Relaxed crystal structures

NaZn2AlS4 (I-42m), relaxed in r2SCAN+rVV10:
{"group": "I-42m", "cell": {"a": 5.695, "c": 10.275}, "sites": [["Na", "2a", 0, 0, 0], ["Zn", "4d", 0, 0.5, 0.25], ["Al", "2b", 0, 0, 0.5], ["S", "8i", 0.2225, 0.2225, 0.3679]]}

NaZn2AlS4 (Pmn21), relaxed in r2SCAN+rVV10:
{"group": "Pmn2_1", "cell": {"a": 8.007, "b": 6.621, "c": 6.334}, "sites": [["Na", "2a", 0, 0.8387, 0.99], ["Zn", "4b", 0.2529, 0.3336, -0.0047], ["Al", "2a", 0, 0.1835, 0.4961], ["S", "2a", 0, 0.2182, 0.8502], ["S", "2a", 0, 0.8498, 0.4145], ["S", "4b", 0.2243, 0.3399, 0.3622]]}
